Relaxed crystal structures

Zn16RuSi15O48 (P1), relaxed in r2SCAN:
{"group": "P1", "cell": {"a": 10.617, "b": 9.805, "c": 10.61, "alpha": 68.54, "beta": 60.08, "gamma": 79.26}, "sites": [["Zn", "1a", 0.4839, 0.75, 0.383], ["Zn", "1a", 0.5049, 0.2422, 0.6106], ["Zn", "1a", 0.3632, 0.7454, 0.6949], ["Zn", "1a", 0.6573, 0.2631, 0.2875], ["Zn", "1a", 0.9883, 0.2482, 0.6197], ["Zn", "1a", 0.0174, 0.7569, 0.8679], ["Zn", "1a", 0.8621, 0.2548, 0.9334], ["Zn", "1a", 0.1402, 0.7548, 0.5555], ["Zn", "1a", 0.4857, 0.7573, 0.8809], ["Zn", "1a", 0.5253, 0.263, 0.094], ["Zn", "1a", 0.3601, 0.7506, 0.1944], ["Zn", "1a", 0.6422, 0.2491, 0.7907], ["Zn", "1a", 0.9922, 0.248, 0.1165], ["Zn", "1a", 0.0166, 0.752, 0.3669], ["Zn", "1a", 0.8571, 0.2519, 0.4372], ["Zn", "1a", 0.1417, 0.7477, 0.0563], ["Ru", "1a", 0.3394, 0.0684, 0.4553], ["Si", "1a", 0.6681, 0.9477, 0.5404], ["Si", "1a", 0.8349, 0.9481, 0.2067], ["Si", "1a", 0.1648, 0.0584, 0.8], ["Si", "1a", 0.8384, 0.5516, 0.6864], ["Si", "1a", 0.1648, 0.4534, 0.8016], ["Si", "1a", 0.3379, 0.4507, 0.4652], ["Si", "1a", 0.6696, 0.5571, 0.019], ["Si", "1a", 0.3299, 0.057, 0.9597], ["Si", "1a", 0.6653, 0.9491, 0.0421], ["Si", "1a", 0.8324, 0.9478, 0.7097], ["Si", "1a", 0.1609, 0.0555, 0.2883], ["Si", "1a", 0.8381, 0.5524, 0.187], ["Si", "1a", 0.1658, 0.4488, 0.3026], ["Si", "1a", 0.337, 0.4536, 0.9648], ["Si", "1a", 0.6664, 0.5478, 0.5236], ["O", "1a", 0.307, 0.1141, 0.6295], ["O", "1a", 0.7165, 0.8992, 0.3901], ["O", "1a", 0.7852, 0.8992, 0.1058], ["O", "1a", 0.1959, 0.1052, 0.9156], ["O", "1a", 0.8415, 0.1272, 0.141], ["O", "1a", 0.1584, 0.8804, 0.8539], ["O", "1a", 0.3267, 0.8616, 0.5197], ["O", "1a", 0.6625, 0.1266, 0.483], ["O", "1a", 0.5092, 0.1457, 0.2899], ["O", "1a", 0.5176, 0.866, 0.6768], ["O", "1a", 0.4963, 0.3766, 0.4275], ["O", "1a", 0.5091, 0.6244, 0.5572], ["O", "1a", 0.7685, 0.6107, 0.8331], ["O", "1a", 0.241, 0.3989, 0.6519], ["O", "1a", 0.2635, 0.3889, 0.3936], ["O", "1a", 0.7384, 0.6109, 0.0997], ["O", "1a", 0.3375, 0.6288, 0.4002], ["O", "1a", 0.6728, 0.3783, 0.0791], ["O", "1a", 0.8393, 0.3729, 0.7484], ["O", "1a", 0.1625, 0.6313, 0.7419], ["O", "1a", 0.9952, 0.6276, 0.5642], ["O", "1a", 0.0081, 0.3775, 0.9224], ["O", "1a", 0.9835, 0.8687, 0.6975], ["O", "1a", 0.0204, 0.1387, 0.7929], ["O", "1a", 0.2881, 0.1058, 0.1078], ["O", "1a", 0.7126, 0.8984, 0.8929], ["O", "1a", 0.7852, 0.898, 0.6075], ["O", "1a", 0.1897, 0.1156, 0.3968], ["O", "1a", 0.8365, 0.127, 0.6466], ["O", "1a", 0.1609, 0.8768, 0.3474], ["O", "1a", 0.3394, 0.8783, 0.0102], ["O", "1a", 0.6623, 0.1282, 0.9792], ["O", "1a", 0.477, 0.1376, 0.8148], ["O", "1a", 0.5145, 0.8699, 0.1815], ["O", "1a", 0.497, 0.3818, 0.9224], ["O", "1a", 0.5108, 0.63, 0.0547], ["O", "1a", 0.7666, 0.6052, 0.3372], ["O", "1a", 0.2423, 0.3957, 0.1516], ["O", "1a", 0.2624, 0.3974, 0.8912], ["O", "1a", 0.7371, 0.6043, 0.601], ["O", "1a", 0.3347, 0.6327, 0.905], ["O", "1a", 0.6645, 0.369, 0.5836], ["O", "1a", 0.8374, 0.373, 0.247], ["O", "1a", 0.168, 0.6279, 0.2404], ["O", "1a", 0.9957, 0.6261, 0.0655], ["O", "1a", 0.0068, 0.3772, 0.4223], ["O", "1a", 0.9847, 0.8649, 0.1955], ["O", "1a", 0.0102, 0.133, 0.2953]]}

Zn16RhSi15O48 (P1), relaxed in r2SCAN:
{"group": "P1", "cell": {"a": 10.581, "b": 9.738, "c": 10.666, "alpha": 68.43, "beta": 59.81, "gamma": 79.21}, "sites": [["Zn", "1a", 0.4839, 0.75, 0.383], ["Zn", "1a", 0.5071, 0.2208, 0.6084], ["Zn", "1a", 0.3678, 0.7417, 0.6929], ["Zn", "1a", 0.6598, 0.2459, 0.2865], ["Zn", "1a", 0.9932, 0.2341, 0.6174], ["Zn", "1a", 0.026, 0.7446, 0.8655], ["Zn", "1a", 0.8678, 0.2389, 0.9296], ["Zn", "1a", 0.1456, 0.7408, 0.5528], ["Zn", "1a", 0.497, 0.7393, 0.8788], ["Zn", "1a", 0.527, 0.2397, 0.0978], ["Zn", "1a", 0.367, 0.7333, 0.1928], ["Zn", "1a", 0.6473, 0.2365, 0.7873], ["Zn", "1a", 0.9984, 0.2348, 0.1096], ["Zn", "1a", 0.0221, 0.7338, 0.3652], ["Zn", "1a", 0.8611, 0.2352, 0.4334], ["Zn", "1a", 0.1537, 0.7309, 0.053], ["Rh", "1a", 0.3209, 0.0765, 0.4659], ["Si", "1a", 0.6788, 0.9312, 0.5353], ["Si", "1a", 0.8435, 0.9301, 0.202], ["Si", "1a", 0.1826, 0.0456, 0.7959], ["Si", "1a", 0.842, 0.5362, 0.6831], ["Si", "1a", 0.1734, 0.4409, 0.798], ["Si", "1a", 0.3466, 0.4375, 0.4632], ["Si", "1a", 0.6757, 0.5386, 0.0169], ["Si", "1a", 0.3394, 0.0402, 0.9572], ["Si", "1a", 0.6734, 0.9319, 0.0382], ["Si", "1a", 0.8398, 0.9324, 0.706], ["Si", "1a", 0.1667, 0.0396, 0.2802], ["Si", "1a", 0.845, 0.5381, 0.1826], ["Si", "1a", 0.1739, 0.4301, 0.3019], ["Si", "1a", 0.3444, 0.4381, 0.9633], ["Si", "1a", 0.6689, 0.5355, 0.5187], ["O", "1a", 0.3375, 0.097, 0.6349], ["O", "1a", 0.7256, 0.8828, 0.3858], ["O", "1a", 0.794, 0.8807, 0.1012], ["O", "1a", 0.2009, 0.0901, 0.9198], ["O", "1a", 0.8492, 0.1103, 0.1344], ["O", "1a", 0.1723, 0.8664, 0.8477], ["O", "1a", 0.3317, 0.8665, 0.5168], ["O", "1a", 0.6737, 0.1116, 0.4775], ["O", "1a", 0.5046, 0.1288, 0.2979], ["O", "1a", 0.5295, 0.8479, 0.6755], ["O", "1a", 0.5069, 0.3664, 0.4204], ["O", "1a", 0.5125, 0.618, 0.553], ["O", "1a", 0.7688, 0.5947, 0.8302], ["O", "1a", 0.2523, 0.384, 0.6498], ["O", "1a", 0.27, 0.3658, 0.3975], ["O", "1a", 0.7496, 0.5954, 0.0907], ["O", "1a", 0.3402, 0.6164, 0.401], ["O", "1a", 0.6792, 0.3585, 0.0768], ["O", "1a", 0.8434, 0.356, 0.7459], ["O", "1a", 0.1736, 0.6205, 0.7361], ["O", "1a", 1.0009, 0.6113, 0.5631], ["O", "1a", 0.0141, 0.3661, 0.9157], ["O", "1a", 0.992, 0.8551, 0.6949], ["O", "1a", 0.0419, 0.1273, 0.7785], ["O", "1a", 0.2992, 0.0896, 0.1033], ["O", "1a", 0.719, 0.8821, 0.8891], ["O", "1a", 0.7975, 0.8824, 0.6009], ["O", "1a", 0.1963, 0.1083, 0.38], ["O", "1a", 0.8428, 0.1128, 0.6431], ["O", "1a", 0.1669, 0.8601, 0.3446], ["O", "1a", 0.3464, 0.8603, 0.0077], ["O", "1a", 0.6712, 0.1122, 0.9766], ["O", "1a", 0.4871, 0.1199, 0.8119], ["O", "1a", 0.5211, 0.8538, 0.1773], ["O", "1a", 0.5043, 0.3642, 0.9223], ["O", "1a", 0.5151, 0.6105, 0.0568], ["O", "1a", 0.7702, 0.5915, 0.3325], ["O", "1a", 0.2513, 0.3796, 0.1501], ["O", "1a", 0.2668, 0.3827, 0.8919], ["O", "1a", 0.7441, 0.5895, 0.5944], ["O", "1a", 0.3424, 0.6182, 0.9032], ["O", "1a", 0.6651, 0.3556, 0.5813], ["O", "1a", 0.8446, 0.3576, 0.2426], ["O", "1a", 0.1779, 0.61, 0.2409], ["O", "1a", 1.0044, 0.6121, 0.0622], ["O", "1a", 0.0126, 0.361, 0.4198], ["O", "1a", 0.9936, 0.846, 0.1916], ["O", "1a", 0.0149, 0.1151, 0.2873]]}

Zn16PtSi15O48 (P1), relaxed in r2SCAN:
{"group": "P1", "cell": {"a": 10.538, "b": 9.731, "c": 10.788, "alpha": 67.89, "beta": 59.73, "gamma": 79.13}, "sites": [["Zn", "1a", 0.4839, 0.75, 0.383], ["Zn", "1a", 0.5214, 0.2088, 0.604], ["Zn", "1a", 0.3779, 0.7392, 0.689], ["Zn", "1a", 0.6718, 0.239, 0.2851], ["Zn", "1a", 0.9956, 0.2273, 0.6235], ["Zn", "1a", 0.0369, 0.7311, 0.8628], ["Zn", "1a", 0.8661, 0.2323, 0.9372], ["Zn", "1a", 0.1502, 0.7341, 0.5527], ["Zn", "1a", 0.5101, 0.7235, 0.8738], ["Zn", "1a", 0.5165, 0.2083, 0.115], ["Zn", "1a", 0.3826, 0.72, 0.1858], ["Zn", "1a", 0.6485, 0.2275, 0.7921], ["Zn", "1a", 1.0118, 0.2245, 0.1105], ["Zn", "1a", 0.0381, 0.7272, 0.3606], ["Zn", "1a", 0.8741, 0.2204, 0.4323], ["Zn", "1a", 0.1652, 0.719, 0.051], ["Pt", "1a", 0.3221, 0.0839, 0.4669], ["Si", "1a", 0.6929, 0.9211, 0.5344], ["Si", "1a", 0.8562, 0.9191, 0.2029], ["Si", "1a", 0.1918, 0.032, 0.7909], ["Si", "1a", 0.8484, 0.5291, 0.6828], ["Si", "1a", 0.1827, 0.4293, 0.793], ["Si", "1a", 0.3576, 0.4273, 0.4608], ["Si", "1a", 0.6853, 0.5242, 0.0167], ["Si", "1a", 0.3509, 0.023, 0.9441], ["Si", "1a", 0.6844, 0.9211, 0.0391], ["Si", "1a", 0.8491, 0.9238, 0.7081], ["Si", "1a", 0.1954, 0.0344, 0.2623], ["Si", "1a", 0.8532, 0.5278, 0.1835], ["Si", "1a", 0.1858, 0.4176, 0.2976], ["Si", "1a", 0.3518, 0.4268, 0.9597], ["Si", "1a", 0.6751, 0.5289, 0.5179], ["O", "1a", 0.3497, 0.0839, 0.6359], ["O", "1a", 0.744, 0.8716, 0.3867], ["O", "1a", 0.8005, 0.8697, 0.108], ["O", "1a", 0.2101, 0.0763, 0.9119], ["O", "1a", 0.8639, 0.0996, 0.1339], ["O", "1a", 0.1828, 0.8519, 0.8445], ["O", "1a", 0.3363, 0.8692, 0.5179], ["O", "1a", 0.6916, 0.1024, 0.4741], ["O", "1a", 0.5211, 0.1183, 0.3085], ["O", "1a", 0.542, 0.8381, 0.6726], ["O", "1a", 0.5184, 0.3582, 0.4205], ["O", "1a", 0.5209, 0.617, 0.5461], ["O", "1a", 0.7782, 0.5841, 0.8303], ["O", "1a", 0.2566, 0.3741, 0.6454], ["O", "1a", 0.2884, 0.348, 0.3904], ["O", "1a", 0.7572, 0.5811, 0.0922], ["O", "1a", 0.3491, 0.6061, 0.3962], ["O", "1a", 0.687, 0.3439, 0.0767], ["O", "1a", 0.8513, 0.3482, 0.7469], ["O", "1a", 0.1816, 0.6101, 0.7309], ["O", "1a", 1.0077, 0.6057, 0.5609], ["O", "1a", 0.0239, 0.3526, 0.9159], ["O", "1a", 1.0047, 0.8499, 0.6919], ["O", "1a", 0.0504, 0.1122, 0.7741], ["O", "1a", 0.3084, 0.0778, 0.0822], ["O", "1a", 0.7335, 0.8706, 0.8917], ["O", "1a", 0.8072, 0.8714, 0.6056], ["O", "1a", 0.2933, 0.1098, 0.2969], ["O", "1a", 0.8489, 0.1046, 0.6447], ["O", "1a", 0.1802, 0.8555, 0.3443], ["O", "1a", 0.3552, 0.842, 0.0021], ["O", "1a", 0.6799, 0.1021, 0.9785], ["O", "1a", 0.5028, 0.1002, 0.8037], ["O", "1a", 0.529, 0.8441, 0.1749], ["O", "1a", 0.5072, 0.3454, 0.9324], ["O", "1a", 0.5248, 0.5976, 0.0543], ["O", "1a", 0.7807, 0.579, 0.3329], ["O", "1a", 0.2473, 0.3783, 0.1439], ["O", "1a", 0.2807, 0.3731, 0.8819], ["O", "1a", 0.7486, 0.5806, 0.5964], ["O", "1a", 0.3553, 0.6073, 0.8954], ["O", "1a", 0.6672, 0.3485, 0.5867], ["O", "1a", 0.8559, 0.3463, 0.2429], ["O", "1a", 0.1892, 0.5974, 0.243], ["O", "1a", 1.0127, 0.6036, 0.0612], ["O", "1a", 0.0278, 0.3412, 0.4214], ["O", "1a", 1.0083, 0.835, 0.1882], ["O", "1a", 0.0389, 0.113, 0.2862]]}

Zn16TcSi15O48 (P1), relaxed in r2SCAN:
{"group": "P1", "cell": {"a": 10.606, "b": 9.762, "c": 10.689, "alpha": 68.21, "beta": 59.66, "gamma": 78.97}, "sites": [["Zn", "1a", 0.4839, 0.75, 0.383], ["Zn", "1a", 0.5069, 0.2242, 0.608], ["Zn", "1a", 0.3708, 0.744, 0.6922], ["Zn", "1a", 0.6616, 0.2543, 0.2851], ["Zn", "1a", 0.9916, 0.239, 0.6175], ["Zn", "1a", 0.0288, 0.7514, 0.8635], ["Zn", "1a", 0.8704, 0.2457, 0.9277], ["Zn", "1a", 0.1432, 0.7421, 0.5529], ["Zn", "1a", 0.4972, 0.7443, 0.8784], ["Zn", "1a", 0.5316, 0.2473, 0.0939], ["Zn", "1a", 0.3669, 0.7389, 0.1921], ["Zn", "1a", 0.6463, 0.2399, 0.7869], ["Zn", "1a", 0.9989, 0.2388, 0.1082], ["Zn", "1a", 0.022, 0.7383, 0.3639], ["Zn", "1a", 0.8617, 0.2394, 0.4322], ["Zn", "1a", 0.1542, 0.7361, 0.052], ["Tc", "1a", 0.3236, 0.0785, 0.4646], ["Si", "1a", 0.68, 0.9364, 0.5343], ["Si", "1a", 0.8441, 0.9355, 0.2005], ["Si", "1a", 0.1848, 0.0525, 0.795], ["Si", "1a", 0.8418, 0.5409, 0.682], ["Si", "1a", 0.1741, 0.4465, 0.7983], ["Si", "1a", 0.346, 0.4422, 0.4639], ["Si", "1a", 0.6774, 0.5452, 0.0146], ["Si", "1a", 0.3392, 0.0453, 0.957], ["Si", "1a", 0.6735, 0.9364, 0.0379], ["Si", "1a", 0.8405, 0.9369, 0.7053], ["Si", "1a", 0.1652, 0.0436, 0.2795], ["Si", "1a", 0.8464, 0.5436, 0.1803], ["Si", "1a", 0.1743, 0.4349, 0.3021], ["Si", "1a", 0.3451, 0.4429, 0.9636], ["Si", "1a", 0.6704, 0.539, 0.5173], ["O", "1a", 0.3407, 0.1012, 0.6359], ["O", "1a", 0.7265, 0.8892, 0.3845], ["O", "1a", 0.7938, 0.8858, 0.101], ["O", "1a", 0.2, 0.0955, 0.9211], ["O", "1a", 0.8509, 0.1153, 0.1314], ["O", "1a", 0.1731, 0.8733, 0.8468], ["O", "1a", 0.3348, 0.8716, 0.5161], ["O", "1a", 0.6746, 0.1167, 0.4767], ["O", "1a", 0.5024, 0.1464, 0.2983], ["O", "1a", 0.5313, 0.8516, 0.6742], ["O", "1a", 0.507, 0.3731, 0.4199], ["O", "1a", 0.5136, 0.6212, 0.5526], ["O", "1a", 0.7682, 0.6012, 0.8276], ["O", "1a", 0.2539, 0.389, 0.6507], ["O", "1a", 0.2677, 0.3699, 0.4008], ["O", "1a", 0.7521, 0.6015, 0.0875], ["O", "1a", 0.3386, 0.621, 0.4012], ["O", "1a", 0.6825, 0.3656, 0.0736], ["O", "1a", 0.8435, 0.361, 0.7458], ["O", "1a", 0.1748, 0.6259, 0.7348], ["O", "1a", 1.0009, 0.615, 0.562], ["O", "1a", 0.0149, 0.3722, 0.9149], ["O", "1a", 0.993, 0.8595, 0.6935], ["O", "1a", 0.0449, 0.1344, 0.7756], ["O", "1a", 0.2983, 0.0939, 0.103], ["O", "1a", 0.7202, 0.8866, 0.8887], ["O", "1a", 0.7982, 0.8876, 0.6003], ["O", "1a", 0.1971, 0.1066, 0.3801], ["O", "1a", 0.8435, 0.1171, 0.6425], ["O", "1a", 0.1659, 0.8638, 0.3441], ["O", "1a", 0.3468, 0.8654, 0.0069], ["O", "1a", 0.6706, 0.1164, 0.9757], ["O", "1a", 0.487, 0.1248, 0.812], ["O", "1a", 0.5214, 0.858, 0.1779], ["O", "1a", 0.5055, 0.37, 0.9199], ["O", "1a", 0.5164, 0.6164, 0.0563], ["O", "1a", 0.7701, 0.596, 0.3307], ["O", "1a", 0.2546, 0.3837, 0.1507], ["O", "1a", 0.2658, 0.3884, 0.8939], ["O", "1a", 0.7458, 0.5936, 0.5916], ["O", "1a", 0.3426, 0.623, 0.9035], ["O", "1a", 0.6669, 0.3594, 0.5798], ["O", "1a", 0.8458, 0.3632, 0.2408], ["O", "1a", 0.1782, 0.6145, 0.2403], ["O", "1a", 1.0056, 0.6177, 0.0608], ["O", "1a", 0.0135, 0.3648, 0.4185], ["O", "1a", 0.9935, 0.8502, 0.1905], ["O", "1a", 0.0135, 0.1189, 0.2867]]}

Zn16TcSi15O48 (P1), relaxed in PBE0:
{"group": "P1", "cell": {"a": 12.134, "b": 10.833, "c": 10.954, "alpha": 60.33, "beta": 63.3, "gamma": 77.11}, "sites": [["Zn", "1a", 0.4839, 0.75, 0.383], ["Zn", "1a", 0.419, 0.1767, 0.6557], ["Zn", "1a", 0.4944, 0.7329, 0.6393], ["Zn", "1a", 0.5209, 0.2756, 0.3508], ["Zn", "1a", 0.9895, 0.246, 0.632], ["Zn", "1a", -0.0016, 0.7594, 0.8635], ["Zn", "1a", 0.9755, 0.2549, 0.8834], ["Zn", "1a", -0.0097, 0.7499, 0.6213], ["Zn", "1a", 0.4792, 0.7541, 0.8835], ["Zn", "1a", 0.491, 0.2559, 0.1152], ["Zn", "1a", 0.4808, 0.747, 0.1358], ["Zn", "1a", 0.4966, 0.2532, 0.8523], ["Zn", "1a", 0.9851, 0.2526, 0.1277], ["Zn", "1a", -0.012, 0.7518, 0.3681], ["Zn", "1a", 0.9781, 0.2531, 0.3824], ["Zn", "1a", 0.0031, 0.7542, 0.1113], ["Tc", "1a", 0.3137, 0.0137, 0.4929], ["Si", "1a", 0.6576, 0.9929, 0.5433], ["Si", "1a", 0.8174, 0.9978, 0.2096], ["Si", "1a", 0.1632, 0.0098, 0.8219], ["Si", "1a", 0.8202, 0.5041, 0.7017], ["Si", "1a", 0.1559, 0.4998, 0.7922], ["Si", "1a", 0.3186, 0.4942, 0.4651], ["Si", "1a", 0.6634, 0.5129, 0.0273], ["Si", "1a", 0.307, -0.0052, 0.9955], ["Si", "1a", 0.6527, 0.9991, 0.0421], ["Si", "1a", 0.8176, 0.9977, 0.7121], ["Si", "1a", 0.1499, 0.0041, 0.3069], ["Si", "1a", 0.8236, 0.5112, 0.2005], ["Si", "1a", 0.1578, 0.4954, 0.2939], ["Si", "1a", 0.3182, 0.4936, 0.9639], ["Si", "1a", 0.6575, 0.4979, 0.5359], ["O", "1a", 0.2991, 0.0371, 0.6777], ["O", "1a", 0.7373, 0.9861, 0.381], ["O", "1a", 0.7347, 1.0001, 0.1256], ["O", "1a", 0.1877, -0.0014, 0.9621], ["O", "1a", 0.8926, 0.1462, 0.1036], ["O", "1a", 0.0971, 0.8624, 0.8862], ["O", "1a", 0.3933, 0.8441, 0.5176], ["O", "1a", 0.571, 0.1325, 0.5116], ["O", "1a", 0.4055, 0.1712, 0.3416], ["O", "1a", 0.5744, 0.8506, 0.6634], ["O", "1a", 0.4042, 0.3537, 0.4876], ["O", "1a", 0.5716, 0.6403, 0.5131], ["O", "1a", 0.7411, 0.5198, 0.8593], ["O", "1a", 0.2373, 0.487, 0.6336], ["O", "1a", 0.2373, 0.4978, 0.3789], ["O", "1a", 0.7443, 0.5119, 0.1126], ["O", "1a", 0.3992, 0.6386, 0.3561], ["O", "1a", 0.5879, 0.364, 0.1349], ["O", "1a", 0.8944, 0.355, 0.7443], ["O", "1a", 0.0822, 0.6491, 0.7507], ["O", "1a", 0.9119, 0.6391, 0.5877], ["O", "1a", 0.0644, 0.3644, 0.9072], ["O", "1a", 0.9049, 0.8581, 0.7373], ["O", "1a", 0.0738, 0.1437, 0.7718], ["O", "1a", 0.2614, 0.0048, 0.1526], ["O", "1a", 0.7335, 0.99, 0.881], ["O", "1a", 0.741, 0.9987, 0.6222], ["O", "1a", 0.2069, 0.0025, 0.4153], ["O", "1a", 0.8989, 0.1418, 0.6043], ["O", "1a", 0.069, 0.8618, 0.4], ["O", "1a", 0.3853, 0.8501, 0.0093], ["O", "1a", 0.5728, 0.1438, 1.0049], ["O", "1a", 0.3917, 0.1324, 0.8564], ["O", "1a", 0.565, 0.86, 0.1615], ["O", "1a", 0.4054, 0.355, 0.9805], ["O", "1a", 0.5718, 0.648, 0.0122], ["O", "1a", 0.741, 0.518, 0.3611], ["O", "1a", 0.2394, 0.4854, 0.1336], ["O", "1a", 0.2347, 0.4978, 0.8801], ["O", "1a", 0.7405, 0.5071, 0.6155], ["O", "1a", 0.3982, 0.6386, 0.8577], ["O", "1a", 0.5821, 0.3539, 0.6404], ["O", "1a", 0.9001, 0.3638, 0.2392], ["O", "1a", 0.0792, 0.6414, 0.2555], ["O", "1a", 0.9132, 0.6489, 0.0841], ["O", "1a", 0.0713, 0.3553, 0.4108], ["O", "1a", 0.9073, 0.8608, 0.2269], ["O", "1a", 0.0671, 0.1459, 0.265]]}

AgZn16Si15O48 (P1), relaxed in r2SCAN:
{"group": "P1", "cell": {"a": 10.559, "b": 9.766, "c": 10.688, "alpha": 68.35, "beta": 59.9, "gamma": 79.28}, "sites": [["Zn", "1a", 0.4839, 0.75, 0.383], ["Zn", "1a", 0.5094, 0.2167, 0.6071], ["Zn", "1a", 0.3705, 0.7346, 0.6931], ["Zn", "1a", 0.6576, 0.2423, 0.2863], ["Zn", "1a", 0.9934, 0.2329, 0.6167], ["Zn", "1a", 0.0271, 0.7414, 0.8664], ["Zn", "1a", 0.8677, 0.2361, 0.9293], ["Zn", "1a", 0.1476, 0.7392, 0.5536], ["Zn", "1a", 0.4995, 0.7365, 0.8776], ["Zn", "1a", 0.5271, 0.235, 0.0972], ["Zn", "1a", 0.3702, 0.7294, 0.1916], ["Zn", "1a", 0.6488, 0.2342, 0.7862], ["Zn", "1a", 0.9997, 0.2317, 0.1086], ["Zn", "1a", 0.0242, 0.7309, 0.3653], ["Zn", "1a", 0.8621, 0.231, 0.4324], ["Zn", "1a", 0.1545, 0.7279, 0.0535], ["Ag", "1a", 0.3068, 0.0751, 0.4826], ["Si", "1a", 0.6809, 0.9281, 0.5338], ["Si", "1a", 0.8457, 0.9268, 0.2011], ["Si", "1a", 0.1851, 0.0423, 0.7976], ["Si", "1a", 0.8441, 0.534, 0.6814], ["Si", "1a", 0.1746, 0.4367, 0.7992], ["Si", "1a", 0.348, 0.4361, 0.464], ["Si", "1a", 0.6779, 0.5353, 0.0148], ["Si", "1a", 0.3431, 0.0365, 0.956], ["Si", "1a", 0.6758, 0.9294, 0.0368], ["Si", "1a", 0.8413, 0.9298, 0.7054], ["Si", "1a", 0.172, 0.0355, 0.2769], ["Si", "1a", 0.8469, 0.5337, 0.1814], ["Si", "1a", 0.1744, 0.4285, 0.3022], ["Si", "1a", 0.3458, 0.4351, 0.9643], ["Si", "1a", 0.6712, 0.5322, 0.5165], ["O", "1a", 0.3453, 0.0893, 0.6424], ["O", "1a", 0.7275, 0.8804, 0.3843], ["O", "1a", 0.7967, 0.8777, 0.0997], ["O", "1a", 0.2019, 0.0866, 0.9223], ["O", "1a", 0.8535, 0.1063, 0.1317], ["O", "1a", 0.171, 0.8639, 0.8507], ["O", "1a", 0.3244, 0.8533, 0.5247], ["O", "1a", 0.6769, 0.1082, 0.476], ["O", "1a", 0.5136, 0.1301, 0.2892], ["O", "1a", 0.5328, 0.8422, 0.6737], ["O", "1a", 0.508, 0.3637, 0.4195], ["O", "1a", 0.5147, 0.615, 0.5511], ["O", "1a", 0.7686, 0.5923, 0.8282], ["O", "1a", 0.2572, 0.3817, 0.6505], ["O", "1a", 0.2654, 0.3669, 0.4026], ["O", "1a", 0.7535, 0.592, 0.0872], ["O", "1a", 0.3428, 0.6145, 0.4003], ["O", "1a", 0.6836, 0.3558, 0.0727], ["O", "1a", 0.8456, 0.3542, 0.7442], ["O", "1a", 0.1727, 0.6157, 0.7392], ["O", "1a", 1.0032, 0.6095, 0.5631], ["O", "1a", 0.0154, 0.3616, 0.9147], ["O", "1a", 0.9927, 0.8515, 0.696], ["O", "1a", 0.048, 0.127, 0.7737], ["O", "1a", 0.305, 0.0852, 0.1011], ["O", "1a", 0.72, 0.8798, 0.8883], ["O", "1a", 0.7997, 0.88, 0.5997], ["O", "1a", 0.1976, 0.1079, 0.3756], ["O", "1a", 0.845, 0.1098, 0.6417], ["O", "1a", 0.17, 0.857, 0.3434], ["O", "1a", 0.35, 0.857, 0.0061], ["O", "1a", 0.6754, 0.1097, 0.9735], ["O", "1a", 0.4903, 0.1168, 0.8107], ["O", "1a", 0.5235, 0.8513, 0.1764], ["O", "1a", 0.5058, 0.3604, 0.9223], ["O", "1a", 0.5169, 0.6068, 0.0563], ["O", "1a", 0.7711, 0.5872, 0.3306], ["O", "1a", 0.2548, 0.3783, 0.1506], ["O", "1a", 0.2659, 0.3789, 0.8957], ["O", "1a", 0.7483, 0.5864, 0.5902], ["O", "1a", 0.3447, 0.6148, 0.9023], ["O", "1a", 0.666, 0.3527, 0.5807], ["O", "1a", 0.8455, 0.3535, 0.2416], ["O", "1a", 0.1787, 0.608, 0.2405], ["O", "1a", 1.0067, 0.6076, 0.0625], ["O", "1a", 0.0132, 0.3578, 0.4179], ["O", "1a", 0.9952, 0.8422, 0.1922], ["O", "1a", 0.0202, 0.1129, 0.2841]]}
